Relaxed point defects in SrPbBr2F2 (P4mm)

Each is one defect in a periodic cell, named by the atoms that it adds and removes. Nearby atoms may have rearranged, and its site needn't be the most stable one. Unless it was free, the lattice is the bulk crystal's, which may come from another functional.

Br in place of one Pb atom (Br17F16Pb7Sr8, charge -2, atomic moments summing to 0.8 μB), loosely relaxed in r2SCAN:
48
Lattice="0 8.409 -7.5426 8.409 0 -7.5426 -8.409 0 -7.5426" pbc="T T T"
Br 4.213 8.39 -18.702
Br 0.018 4.174 -18.589
Br -4.147 8.394 -18.631
Br -0.143 8.155 -18.55
Br 2.15 6.417 -16.464
Br -2.124 6.268 -16.274
Sr 0.009 4.218 -15.139
Sr -4.168 4.166 -15.002
Sr 0.029 8.403 -15.049
F -0.43 2.047 -14.18
F 2.122 4.61 -14.018
F -6.353 8.199 -13.854
F 4.238 6.333 -13.752
F -2.045 4.226 -13.692
F -4.164 6.29 -13.713
F -0.021 6.314 -13.724
F -2.082 8.37 -13.738
F 2.128 8.355 -13.697
F 6.331 8.376 -13.744
Pb -1.817 2.012 -12.293
Pb 2.159 6.221 -12.304
Pb -2.139 6.343 -12.259
Pb -6.328 6.439 -12.252
Pb 6.313 6.255 -12.21
Br 1.567 2.395 -12.006
Br -4.166 4.177 -11.054
Br 4.303 4.304 -11.136
Br 0.019 8.394 -11.036
Br -0.097 4.406 -10.872
Br 6.125 2.093 -8.979
Br -6.274 2.094 -8.824
Br -2.007 2.059 -8.827
Br 2.183 6.225 -8.812
Br -2.121 6.307 -8.807
Br 2.143 2.089 -8.603
Sr -4.181 4.201 -7.554
Sr 0.006 8.336 -7.631
Sr -4.224 0.013 -7.487
Sr 4.221 0.018 -7.508
Sr 0.053 4.148 -7.475
F -3.989 2.117 -6.322
F -2.063 4.199 -6.229
F 0.003 6.262 -6.232
F 0.025 2.068 -6.146
F 4.285 2.081 -6.127
F 2.141 4.182 -6.133
Pb -2.236 2.112 -4.709
Pb 2.163 2.099 -4.689

Sr in place of one F atom (Br16F15Pb8Sr9, charge +3), relaxed in r2SCAN:
48
Lattice="0 8.409 -7.5426 8.409 0 -7.5426 -8.409 0 -7.5426" pbc="T T T"
Br -4.076 8.401 -18.748
Br 0.14 8.395 -18.585
Br -0.014 4.016 -18.517
Br -1.916 6.174 -16.391
Br 2.113 6.139 -16.206
Sr -3.747 8.4 -15.659
Sr 0.047 8.4 -15.148
Sr 0.024 4.041 -14.937
Sr -4.219 4.361 -14.936
F 0.17 1.676 -13.849
F -4.342 6.721 -13.841
F -2.034 8.408 -13.847
F 2.105 8.408 -13.813
F -2.097 4.202 -13.674
F -0.001 6.293 -13.729
F 4.218 6.287 -13.733
F 2.116 4.189 -13.587
Pb -2.076 2.007 -12.36
Pb -2.135 6.402 -12.372
Pb 6.347 6.403 -12.414
Pb 2.103 6.363 -12.349
Pb 2.125 2.629 -11.509
Pb -6.326 5.782 -11.517
Br 4.071 0.007 -11.04
Br -4.17 4.026 -11.026
Br -0.023 4.391 -11.014
Br 4.219 4.4 -10.963
Br -1.919 2.224 -8.857
Br -2.281 6.184 -8.855
Br 6.126 2.23 -8.849
Br -6.289 1.876 -8.743
Br 2.099 2.265 -8.657
Br 2.095 6.544 -8.721
Sr 4.165 0.003 -7.604
Sr -4.222 4.045 -7.417
Sr 0.021 4.36 -7.416
F 6.246 0.003 -6.303
F -4.334 1.693 -6.303
F 0.12 6.7 -6.296
F -0.012 2.118 -6.188
F 4.22 2.112 -6.182
F -2.101 4.201 -6.147
Sr -6.3 0.012 -5.958
F 2.094 4.216 -6.045
Pb -2.131 2.004 -4.865
Pb 2.104 2.043 -4.801
Br -0.122 0.009 -3.66
Sr -0.449 0.005 -0.571

Sr in place of one F atom (Br16F15Pb8Sr9, charge +2, atomic moments summing to 0.5 μB), relaxed in r2SCAN:
48
Lattice="0 8.409 -7.5426 8.409 0 -7.5426 -8.409 0 -7.5426" pbc="T T T"
Br 0.07 8.399 -18.529
Br -1.967 6.228 -16.347
Br 2.115 6.149 -16.22
Sr 0.049 4.075 -14.959
Sr 4.162 4.074 -14.98
Sr -4.193 4.337 -14.983
F 0.342 1.636 -13.859
F -4.275 6.651 -13.837
F 2.104 8.39 -13.807
F -2.053 4.226 -13.727
F 0.045 6.305 -13.743
F 4.177 6.298 -13.736
F 2.115 4.199 -13.59
Sr -6.292 8.085 -13.279
Pb -2.051 2.008 -12.382
Pb -2.142 6.404 -12.382
Pb 2.105 6.404 -12.36
Pb 6.359 6.399 -12.415
Pb 2.114 2.565 -11.621
Pb -6.304 5.339 -11.466
Br -4.075 0.063 -11.194
Br 7.951 4.076 -11.059
Br 4.148 0.007 -10.995
Br -3.748 4.105 -11.04
Br 0.02 4.388 -11.012
Br 4.179 4.381 -10.97
Br -6.306 2.076 -8.938
Br -1.935 2.216 -8.793
Br 6.142 2.216 -8.777
Br -2.225 6.244 -8.785
Br 2.103 2.234 -8.703
Br 2.101 6.608 -8.698
Sr -3.822 0.039 -8.082
Sr 0.056 0.019 -7.585
Sr 4.158 0.028 -7.573
Sr -0.002 4.337 -7.448
F -2.05 0.02 -6.332
F 6.269 0.032 -6.318
F -4.566 1.602 -6.328
F 0.078 6.653 -6.294
F -0.017 2.143 -6.166
F -2.152 4.22 -6.198
F 2.104 4.227 -6.216
F 4.219 2.148 -6.147
Pb -2.139 2.006 -4.855
Pb 2.1 2.156 -4.672
Br -0.129 0.072 -3.643
Sr -0.366 0.057 -0.528

Sr in place of one Br atom (Br15F16Pb8Sr9, charge +1), loosely relaxed in r2SCAN:
48
Lattice="0 8.409 -7.5426 8.409 0 -7.5426 -8.409 0 -7.5426" pbc="T T T"
Sr -0.641 7.76 -18.945
Br -0.012 4.256 -18.695
Br -4.148 8.393 -18.694
Br 4.253 8.397 -18.62
Br 1.834 6.644 -16.632
Br -2.052 6.353 -16.427
Sr 0.032 4.242 -15.222
F 2.087 4.532 -14.054
F -0.005 2.217 -13.826
F -2.094 4.303 -13.825
F -4.1 6.31 -13.825
F 4.187 6.251 -13.787
F -6.188 8.397 -13.825
F -0.037 6.309 -13.734
F -2.095 8.366 -13.734
F -1.822 0.134 -13.479
F -8.271 6.583 -13.48
Pb -2.058 2.415 -12.388
Pb -5.986 6.345 -12.389
Pb 2.016 6.203 -12.338
Pb -2.033 6.368 -12.193
Pb 5.69 5.687 -11.931
Pb 1.688 1.682 -11.781
Br 3.797 3.79 -11.388
Br -0.004 4.248 -11.078
Br -4.147 4.258 -10.929
Br -1.762 1.829 -9.089
Br -6.284 2.122 -8.916
Br 6.28 2.117 -8.821
Br 2.121 6.273 -8.82
Br 2.09 2.084 -8.704
Br -2.024 6.382 -8.709
Sr -4.161 0.027 -7.679
Sr -8.32 0.085 -7.585
Sr -4.216 4.187 -7.639
Sr 4.201 4.195 -7.631
Sr 4.339 0.025 -7.335
Sr 0.084 0.08 -7.307
Sr 0.031 4.335 -7.333
F -3.873 2.081 -6.511
F 4.257 2.197 -6.162
F -2.153 4.181 -6.244
F 2.203 4.249 -6.161
F 2.191 -0.001 -6.118
F 0.005 2.187 -6.117
Pb -2.201 2.01 -4.796
Pb 2.136 2.13 -4.6
Br 0.017 0.01 -3.565

Sr in place of one Br atom (Br15F16Pb8Sr9, charge +3), loosely relaxed in r2SCAN:
48
Lattice="0 8.409 -7.5426 8.409 0 -7.5426 -8.409 0 -7.5426" pbc="T T T"
Br -2.101 6.308 -16.396
Br 2.1 6.27 -16.299
Sr -0.017 4.225 -15.122
Sr -4.186 8.381 -15.115
Sr -4.015 4.345 -14.939
Sr -0.187 8.265 -14.929
Sr 4.395 8.256 -14.922
F -0.088 2.106 -13.754
F 2.098 4.284 -13.731
F -6.3 8.323 -13.727
F -1.999 4.254 -13.594
F -0.067 6.233 -13.615
F 4.27 6.23 -13.603
F -4.131 6.37 -13.614
F -2.204 8.354 -13.59
F 6.41 8.361 -13.58
Pb 2.103 2.099 -12.808
Pb -2.139 2.098 -12.212
Pb -2.102 6.301 -12.21
Pb 6.314 6.301 -12.174
Pb 2.101 6.09 -11.915
Pb -6.296 6.518 -11.906
Br -4.351 0.055 -11.217
Br -8.265 4.147 -11.206
Br -4.346 4.146 -11.216
Br 0.154 0.156 -10.856
Br 4.05 4.037 -10.853
Br 4.039 0.159 -10.804
Br 0.178 4.037 -10.802
Sr 2.106 2.094 -9.386
Br -2.1 6.307 -8.855
Br -2.102 2.095 -8.8
Br 6.311 2.095 -8.801
Br 2.107 6.346 -8.758
Br -6.304 2.098 -8.617
Sr -4.181 4.229 -7.564
Sr -0.018 8.379 -7.561
F 2.103 0.738 -7.391
F 2.106 3.466 -7.408
Sr -0.184 4.353 -7.393
F -0.123 2.108 -6.282
F 4.333 2.1 -6.282
F -4.113 2.098 -6.21
F -0.068 6.373 -6.063
F -2.196 4.249 -6.041
Pb 2.105 2.098 -4.969
Pb -2.063 2.102 -4.67
Br 0.15 0.059 -3.685

Sr in place of one Br atom (Br15F16Pb8Sr9, charge -1), loosely relaxed in r2SCAN:
48
Lattice="0 8.409 -7.5426 8.409 0 -7.5426 -8.409 0 -7.5426" pbc="T T T"
Sr -0.849 7.546 -19.267
Br 0.009 4.388 -18.712
Br 4.543 8.326 -18.439
Br -1.908 6.489 -16.44
Br 2.069 6.558 -16.45
Sr 0.051 4.252 -15.277
Sr -4.188 4.212 -14.96
F -6.194 8.404 -14.05
F 0.013 2.196 -14.037
F 2.053 4.496 -14.025
F -1.984 4.386 -13.906
F -4 6.419 -13.924
F 0.025 6.34 -13.778
F 4.163 6.199 -13.681
F 2.183 8.388 -13.632
Pb 1.961 6.196 -12.337
Pb -2.115 6.295 -12.335
Pb -1.619 2.373 -12.106
Pb -6.026 6.799 -12.124
Pb 1.381 1.387 -11.652
Pb 5.43 5.425 -11.737
Br 3.484 3.482 -11.484
Br -4.014 0 -11.159
Br -4.127 4.282 -11.026
Br -0.089 4.542 -10.895
Br -6.237 2.168 -8.971
Br -1.849 2.072 -8.905
Br 6.215 2.257 -8.898
Br 2.26 6.202 -8.898
Br 2.037 2.031 -8.71
Br -2.067 6.338 -8.596
Sr -4.144 0.045 -7.75
Sr -4.227 4.179 -7.627
Sr 4.358 0.01 -7.269
Sr 0.112 0.104 -7.339
Sr 0.016 4.353 -7.271
F -3.914 2.047 -6.485
F -2.063 0.025 -6.239
F 4.128 2.143 -6.186
F 2.151 4.119 -6.187
F 6.566 0.131 -6.122
F -0.016 2.178 -6.09
F -2.207 4.158 -6.139
F 0.138 6.563 -6.128
Pb -2.209 1.96 -4.801
Pb 2.249 2.247 -4.657
Br 0.023 0.017 -3.539
Sr 0.098 0.091 -0.186

Sr in place of one Br atom (Br15F16Pb8Sr9, charge -3), loosely relaxed in r2SCAN:
48
Lattice="0 8.409 -7.5426 8.409 0 -7.5426 -8.409 0 -7.5426" pbc="T T T"
Pb 1.541 6.796 -19.639
Br -0.035 3.984 -18.488
Br 4.39 8.385 -18.531
Sr -0.425 8.389 -17.625
Br 1.772 6.608 -16.434
Br -2.057 6.378 -16.267
Sr 0.051 4.25 -15.212
Sr -4.165 4.245 -15.085
Sr -4.236 8.387 -14.942
Sr 0.061 8.39 -14.311
F -0.056 2.113 -14.199
F 3.877 6.293 -14.006
F 2.1 4.347 -13.939
F -2.014 4.399 -13.94
F -4.085 6.272 -13.786
F 0.122 6.157 -13.608
F -2.176 8.361 -13.611
Pb 6.697 6.426 -12.473
Pb -1.669 2.105 -12.341
Pb 2.245 6.058 -12.265
Pb 1.552 1.573 -12.076
Pb -2.334 6.148 -12.142
Br -3.755 0.021 -11.182
Br 4.272 4.18 -11.092
Br 0.061 8.381 -11.128
Br -0.059 4.421 -10.875
Br -4.291 4.322 -10.84
Br 1.822 1.836 -8.886
Br -6.123 2.069 -8.907
Br 6.177 2.146 -8.861
Br 2.298 6.303 -8.945
Br -2.213 6.27 -8.775
Br -2.028 2.025 -8.733
Sr 0.064 4.154 -7.606
Sr 4.226 0.005 -7.516
Sr -4.143 4.132 -7.446
F 0.006 6.349 -6.681
F -6.464 0.011 -6.559
F 6.431 0.074 -6.41
F 4 2.129 -6.424
F 2.137 4.036 -6.383
F -1.973 3.945 -6.314
F -4.025 2.064 -6.232
F 0.152 2.205 -6.068
F 2.275 0.016 -6
Pb 2.298 2.335 -4.699
Pb -2.235 2.159 -4.575
Sr -0.018 0.032 -0.382

Sr in place of one Br atom (Br15F16Pb8Sr9, charge +2, atomic moments summing to 0.4 μB), loosely relaxed in r2SCAN:
48
Lattice="0 8.409 -7.5426 8.409 0 -7.5426 -8.409 0 -7.5426" pbc="T T T"
Br -0.007 4.156 -18.451
Br -2.086 6.323 -16.329
Br 2.105 6.293 -16.22
Sr -0.033 4.253 -15.07
Sr 4.246 4.26 -15.065
Sr -4.153 8.363 -15.14
Sr -4.057 4.313 -15.001
Sr -0.119 8.312 -14.839
Sr 4.33 8.299 -14.846
F -0.115 2.092 -13.781
F -6.301 8.254 -13.8
F 2.103 4.276 -13.708
F -2.049 4.251 -13.59
F -0.063 6.24 -13.578
F 4.267 6.249 -13.562
F -4.158 6.32 -13.631
F -2.203 8.353 -13.597
F 6.391 8.358 -13.573
Pb 2.105 2.031 -12.914
Pb -2.145 2.083 -12.171
Pb -6.304 6.214 -12.151
Pb -2.112 6.318 -12.171
Pb 6.315 6.317 -12.127
Pb 2.1 6.146 -11.902
Br -4.262 0.028 -11.115
Br 0.118 0.09 -10.947
Br 4.09 0.082 -10.945
Br 0.17 4.054 -10.866
Br 4.065 4.051 -10.906
Br -4.188 4.168 -10.922
Sr 2.108 1.96 -9.599
Br -2.008 2.074 -8.752
Br 6.216 2.062 -8.757
Br -2.108 6.339 -8.798
Br 2.095 6.39 -8.796
Br -6.31 2.093 -8.555
F 2.109 3.443 -7.815
Sr -0.055 8.361 -7.564
F 2.107 0.787 -7.545
Sr -0.141 4.328 -7.461
F -4.087 2.089 -6.245
F -0.077 2.188 -6.198
F 4.297 2.159 -6.194
F -0.053 6.329 -6.079
F -2.151 4.254 -6.042
Pb 2.101 2.562 -4.91
Pb -2.067 2.093 -4.632
Br 0.077 0.04 -3.672

Sr in place of one Br atom (Br15F16Pb8Sr9, charge -2, atomic moments summing to 0.5 μB), loosely relaxed in r2SCAN:
48
Lattice="0 8.409 -7.5426 8.409 0 -7.5426 -8.409 0 -7.5426" pbc="T T T"
Br 0.006 4.308 -18.628
Br 4.326 8.344 -18.533
Sr -0.248 8.229 -17.611
Br 1.888 6.505 -16.362
Br -2.05 6.365 -16.281
Sr -4.172 4.233 -15.094
Sr 0.02 4.222 -15.132
Sr 4.198 4.17 -15.023
F -0.056 2.067 -14.098
F -6.361 8.356 -14.071
F -2.061 4.346 -13.872
F 2.083 4.362 -13.868
F 3.986 6.333 -13.925
F -4.069 6.321 -13.842
F 0.038 6.185 -13.622
Pb 6.549 6.52 -12.436
Pb -1.73 1.985 -12.253
Pb -2.263 6.149 -12.193
Pb 2.224 6.139 -12.246
Pb -6.475 6.688 -12.215
Pb 1.517 1.543 -12.077
Br -4.024 0.005 -11.112
Br 4.241 4.219 -11.134
Br -0.06 4.334 -10.969
Br -4.196 4.247 -10.841
Br 1.837 1.847 -8.887
Br -6.236 2.143 -8.88
Br 6.247 2.178 -8.916
Br 2.201 6.257 -8.914
Br -1.94 1.924 -8.789
Br -2.142 6.26 -8.769
Sr 0.003 8.408 -7.858
Sr 4.197 0.026 -7.58
Sr 0.044 4.188 -7.577
Sr -4.193 0.004 -7.544
Sr 0.035 0.023 -6.756
F 6.361 0.052 -6.428
F 4.021 2.122 -6.409
F -2.05 3.987 -6.353
F 2.133 4.03 -6.385
F 0.055 6.347 -6.443
F -4.041 2.072 -6.295
F -2.209 0.003 -6.072
F 2.26 0.042 -6.046
F 0.072 2.248 -6.046
Pb -2.256 2.213 -4.679
Pb 2.311 2.304 -4.703
Br 0.029 0.012 -3.59

Pb in place of one F atom (Br16F15Pb9Sr8, charge +1), loosely relaxed in r2SCAN:
48
Lattice="0 8.409 -7.5426 8.409 0 -7.5426 -8.409 0 -7.5426" pbc="T T T"
Br 0.06 4.107 -18.622
Br -4.204 8.34 -18.63
Br -0.007 8.362 -18.596
Br 4.175 8.357 -18.582
Br 2.086 6.247 -16.362
Br -1.979 6.26 -16.337
Sr -4.064 8.297 -15.332
Sr 0.009 4.13 -15.064
Sr -0.006 8.354 -15.142
Sr 4.185 8.353 -15.119
Sr 4.165 4.135 -15.049
F -0.111 1.953 -13.81
F -2.11 4.149 -13.759
F -4.218 6.298 -13.822
F -2.094 8.348 -13.81
F 6.269 8.338 -13.782
F 2.084 8.407 -13.803
F 2.083 4.271 -13.74
F -0.004 6.283 -13.706
F 4.18 6.275 -13.689
Pb 2.105 0.981 -12.902
Pb -2.193 6.331 -12.38
Pb -2.133 2.03 -12.342
Pb 6.346 6.319 -12.337
Pb 2.073 6.502 -12.323
Pb -6.333 6.079 -12.193
Pb 2.068 3.491 -11.311
Br -4.289 4.124 -11.106
Br -0.034 8.34 -11.066
Br -0.63 4.225 -10.908
Br 4.763 4.21 -10.93
Br -2.116 2.016 -8.809
Br 6.29 2.013 -8.801
Br 2.081 6.243 -8.795
Br -2.257 6.266 -8.765
Br -6.32 1.957 -8.706
Br 2.081 2.099 -8.745
Sr -0.18 8.298 -7.765
Sr -0.062 4.172 -7.532
Sr 4.233 4.165 -7.537
F -4.121 1.941 -6.269
F 0.012 2.051 -6.227
F 4.156 2.054 -6.224
F -2.122 4.14 -6.207
F 2.084 4.142 -6.2
F 0 6.289 -6.246
Pb -2.091 2.018 -4.819
Pb 2.092 2.102 -4.74

Pb in place of one F atom (Br16F15Pb9Sr8, charge +3), relaxed in r2SCAN:
48
Lattice="0 8.409 -7.5426 8.409 0 -7.5426 -8.409 0 -7.5426" pbc="T T T"
Br 0.01 4.066 -18.597
Br -1.889 6.193 -16.461
Br 2.107 6.183 -16.356
Sr -3.802 8.321 -15.583
Sr 0.038 8.375 -15.176
Sr 4.176 8.381 -15.169
Sr 0.033 4.093 -15.014
Sr -4.165 4.273 -14.974
F 0.077 1.802 -13.861
F 0.03 6.293 -13.762
F 4.185 6.283 -13.764
F -4.073 6.473 -13.848
F -2.027 8.402 -13.848
F 2.105 8.399 -13.83
F 6.241 8.403 -13.839
F -2.046 4.172 -13.685
F 2.113 4.19 -13.605
Pb 2.102 0.468 -13.421
Pb -2.142 6.374 -12.385
Pb 2.098 6.414 -12.38
Pb 6.333 6.366 -12.413
Pb -2.13 2.002 -12.344
Pb -6.338 5.871 -11.818
Pb 2.134 2.772 -11.446
Br -4.145 0 -11.156
Br 0.123 0.006 -11.133
Br 4.096 0.008 -11.125
Br -4.218 4.065 -11.086
Br -0.006 4.431 -10.928
Br 4.219 4.431 -10.863
Br -1.964 2.175 -8.904
Br 6.178 2.169 -8.891
Br -2.304 6.184 -8.909
Br -6.296 1.903 -8.708
Br 2.107 2.2 -8.67
Br 2.101 6.511 -8.562
Sr -0.396 8.335 -8.037
Sr -4.238 4.092 -7.492
Sr -0.027 4.281 -7.449
F -4.256 1.808 -6.312
F -0.109 6.476 -6.284
F -0.012 2.079 -6.219
F 4.223 2.071 -6.207
F -2.155 4.169 -6.159
F 2.098 4.169 -6.118
Pb -2.073 1.998 -4.853
Pb 2.105 2.041 -4.785
Br -0.054 0.008 -3.607

Pb in place of one F atom (Br16F15Pb9Sr8, charge -1), loosely relaxed in r2SCAN:
48
Lattice="0 8.409 -7.5426 8.409 0 -7.5426 -8.409 0 -7.5426" pbc="T T T"
Br -4.266 8.386 -18.661
Br -0.345 4.133 -18.429
Br 2.088 6.339 -16.42
Br -2.075 6.341 -16.277
Sr -4.128 8.405 -15.274
Sr -0.024 4.169 -15.128
Sr 4.157 8.407 -15.052
F 2.093 4.283 -13.97
F -0.084 2.099 -13.76
F -2.118 4.202 -13.795
F -4.143 6.311 -13.797
F 0.054 6.281 -13.76
F 2.081 8.384 -13.764
F 6.262 8.408 -13.772
F 4.12 6.273 -13.737
Pb 2.112 0.009 -12.665
Pb -2.102 2.087 -12.365
Pb -2.142 6.331 -12.394
Pb 6.32 6.327 -12.351
Pb 2.085 6.269 -12.258
Pb -6.314 5.596 -11.857
Pb 2.045 2.824 -11.815
Br -0.384 0.01 -11.01
Br -3.835 8.38 -10.994
Br -3.879 4.176 -10.896
Br -0.381 4.282 -10.897
Br 4.499 4.25 -10.909
Br 2.083 2.041 -8.872
Br -6.314 2.093 -8.869
Br 2.068 6.318 -8.879
Br -2.08 2.061 -8.728
Br 6.253 2.057 -8.714
Br -2.158 6.351 -8.691
Sr -0.104 8.404 -7.695
Sr -4.199 4.165 -7.57
Sr -0.048 4.237 -7.588
Sr 4.209 4.234 -7.608
Sr 0.013 0.003 -7.528
F 2.087 4.116 -6.48
F -2.093 0.008 -6.255
F -4.127 2.071 -6.246
F 0.052 2.141 -6.204
F 4.116 2.139 -6.202
F -2.12 4.193 -6.225
F -0.097 6.308 -6.221
Pb -2.151 2.066 -4.816
Pb 2.074 2.234 -4.702
Br 0.024 0.026 -3.58

Pb in place of one F atom (Br16F15Pb9Sr8, charge -3), loosely relaxed in r2SCAN:
48
Lattice="0 8.409 -7.5426 8.409 0 -7.5426 -8.409 0 -7.5426" pbc="T T T"
Br -0.11 8.373 -18.154
Br -1.969 6.11 -16.443
Br 2.101 6.295 -16.061
Sr -3.767 8.396 -15.478
Sr -4.208 4.229 -15.004
Sr 0.005 4.18 -15.001
Sr 4.186 4.176 -15.035
F -0.378 2.09 -13.961
F -3.782 6.322 -13.997
Pb -6.292 8.36 -13.837
F -1.984 8.399 -13.796
F -2.101 4.199 -13.69
F 2.094 4.169 -13.698
F -0.083 6.302 -13.699
F 4.28 6.305 -13.716
Pb -2.029 2.095 -12.257
Pb -2.177 6.323 -12.261
Pb 6.401 6.32 -12.317
Pb 2.111 6.151 -12.211
Pb 2.048 1.924 -11.901
Pb -6.261 6.442 -11.842
Br 8.283 4.147 -11.245
Br 4.333 4.242 -11.248
Br -4.194 0.014 -11.065
Br -4.071 4.069 -11.108
Br -0.135 4.336 -11.114
Br -0.004 8.395 -11.064
Br 4.326 0.057 -10.61
Br -6.353 2.337 -9.034
Br 2.153 6.063 -9.049
Br -1.921 2.257 -8.896
Br 6.189 2.308 -8.881
Br -2.281 6.165 -8.902
Br 2.11 2.125 -8.549
Sr 7.983 0.025 -7.925
Sr 0.096 0 -7.456
Sr 4.12 0.008 -7.452
Sr 0.03 4.235 -7.489
F -3.78 2.074 -6.52
F -0.442 6.337 -6.531
F 6.199 0.023 -6.247
F -0.056 2.106 -6.176
F 4.283 2.112 -6.153
F -2.098 4.202 -6.214
F 2.118 4.221 -6.15
F 2.106 0.01 -6.07
Pb -2.192 2.086 -4.776
Pb 2.095 2.242 -4.669

Pb in place of one F atom (Br16F15Pb9Sr8, charge +2, atomic moments summing to 0.6 μB), loosely relaxed in r2SCAN:
48
Lattice="0 8.409 -7.5426 8.409 0 -7.5426 -8.409 0 -7.5426" pbc="T T T"
Br -4.158 8.383 -18.679
Br 0.089 8.403 -18.664
Br 0.043 4.095 -18.617
Br -1.903 6.229 -16.417
Br 2.106 6.212 -16.373
Sr -3.928 8.288 -15.503
Sr 0.019 8.352 -15.134
Sr 4.194 8.354 -15.132
Sr 0.035 4.124 -15.023
Sr 4.176 4.124 -15.032
Sr -4.165 4.222 -15.045
F -0.061 1.881 -13.889
F -4.157 6.383 -13.856
F 2.107 8.345 -13.769
F -2.069 8.373 -13.838
F 6.28 8.374 -13.833
F -2.083 4.176 -13.74
F 0.025 6.291 -13.729
F 4.19 6.285 -13.726
F 2.109 4.214 -13.614
Pb 2.106 0.784 -13.23
Pb -2.098 2.032 -12.362
Pb -2.185 6.367 -12.386
Pb 6.376 6.365 -12.398
Pb 2.096 6.429 -12.317
Pb -6.321 5.966 -12.008
Pb 2.102 3.028 -11.309
Br 4.124 0.032 -11.094
Br -4.24 4.099 -11.107
Br -0.036 8.389 -11.134
Br -0.317 4.383 -10.996
Br 4.553 4.353 -10.975
Br -2.014 2.097 -8.879
Br 6.23 2.095 -8.883
Br -2.297 6.232 -8.871
Br 2.109 6.278 -8.834
Br -6.299 1.933 -8.708
Br 2.094 2.098 -8.582
Sr -0.271 8.287 -7.958
Sr -0.034 4.226 -7.513
F -4.135 1.883 -6.336
F -0.037 6.378 -6.309
F -0.003 2.066 -6.211
F 4.218 2.062 -6.21
F -2.115 4.17 -6.202
F 2.1 4.175 -6.157
Pb -2.089 2.027 -4.844
Pb 2.106 2.062 -4.778

Pb in place of one F atom (Br16F15Pb9Sr8, charge +4, atomic moments summing to 0.8 μB), loosely relaxed in r2SCAN:
48
Lattice="0 8.409 -7.5426 8.409 0 -7.5426 -8.409 0 -7.5426" pbc="T T T"
Br -4.173 8.401 -18.689
Br 0.183 8.366 -18.743
Br 4.03 8.391 -18.733
Br 0.007 4.064 -18.595
Br -1.865 6.181 -16.504
Br 2.105 6.171 -16.347
Sr -3.736 8.311 -15.587
Sr 0.051 8.361 -15.18
Sr 4.165 8.371 -15.166
Sr 0.027 4.09 -15.034
Sr -4.156 4.264 -14.951
F 0.016 1.817 -13.909
F -3.987 6.452 -13.866
F 0.025 6.275 -13.773
F 4.185 6.267 -13.763
F -1.992 8.406 -13.846
F 2.102 8.404 -13.825
F 6.208 8.398 -13.827
F -2.028 4.148 -13.677
Pb 2.106 0.653 -13.553
F 2.109 4.132 -13.601
Pb -2.142 1.986 -12.361
Pb -2.107 6.357 -12.396
Pb 2.096 6.405 -12.399
Pb 6.307 6.354 -12.407
Pb -6.323 5.902 -11.771
Pb 2.114 2.778 -11.366
Br -4.219 4.065 -11.06
Br 0.052 4.49 -10.848
Br 4.172 4.488 -10.786
Br -1.914 2.157 -9
Br 6.127 2.146 -8.927
Br -2.327 6.165 -8.941
Br -6.295 1.929 -8.739
Br 2.098 2.19 -8.625
Br 2.103 6.617 -8.371
Sr -0.461 8.319 -8.034
Sr -4.234 4.096 -7.497
Sr -0.036 4.272 -7.418
F -4.196 1.822 -6.361
F -0.199 6.45 -6.305
F -0.018 2.068 -6.21
F 4.23 2.066 -6.194
F -2.17 4.143 -6.142
F 2.104 4.186 -6.098
Pb -2.052 1.981 -4.866
Pb 2.11 2.037 -4.784
Br -0.034 0.012 -3.588

Pb in place of one F atom (Br16F15Pb9Sr8, charge -2, atomic moments summing to 0.5 μB), loosely relaxed in r2SCAN:
48
Lattice="0 8.409 -7.5426 8.409 0 -7.5426 -8.409 0 -7.5426" pbc="T T T"
Br -0.076 8.362 -18.307
Br -1.977 6.154 -16.432
Br 2.102 6.288 -16.013
Sr -3.801 8.401 -15.507
Sr 0.005 4.154 -15.001
Sr 4.187 4.151 -15.024
Sr -4.21 4.26 -15.007
F -3.863 6.365 -13.953
F -0.289 2.049 -13.91
Pb -6.285 8.331 -13.759
F 2.093 4.139 -13.682
F -2.102 4.2 -13.716
F -0.072 6.295 -13.703
F 4.263 6.295 -13.713
Pb -2.055 2.099 -12.291
Pb -2.147 6.322 -12.297
Pb 6.357 6.32 -12.35
Pb 2.109 6.163 -12.23
Pb 2.04 2.047 -11.827
Pb -6.256 6.307 -11.732
Br 4.327 4.233 -11.22
Br 8.284 4.158 -11.214
Br -4.202 0.007 -11.106
Br -4.054 4.095 -11.141
Br -0.151 4.326 -11.142
Br 0.003 8.401 -11.102
Br 4.288 0.065 -10.756
Br -6.336 2.288 -9.004
Br 2.134 6.102 -9.043
Br -1.929 2.226 -8.873
Br 6.194 2.268 -8.872
Br -2.268 6.199 -8.876
Br 2.113 2.136 -8.533
Sr 0.066 0 -7.467
Sr 4.148 0.013 -7.462
Sr 0.031 4.263 -7.481
F -3.869 2.034 -6.451
F -0.354 6.379 -6.462
F -2.008 0.001 -6.266
F 6.222 0.019 -6.259
F -0.036 2.119 -6.174
F 4.268 2.122 -6.161
F -2.096 4.2 -6.224
F 2.105 0.018 -6.077
F 2.117 4.241 -6.135
Pb -2.15 2.088 -4.81
Pb 2.098 2.225 -4.689
Sr -0.396 0.024 -0.412
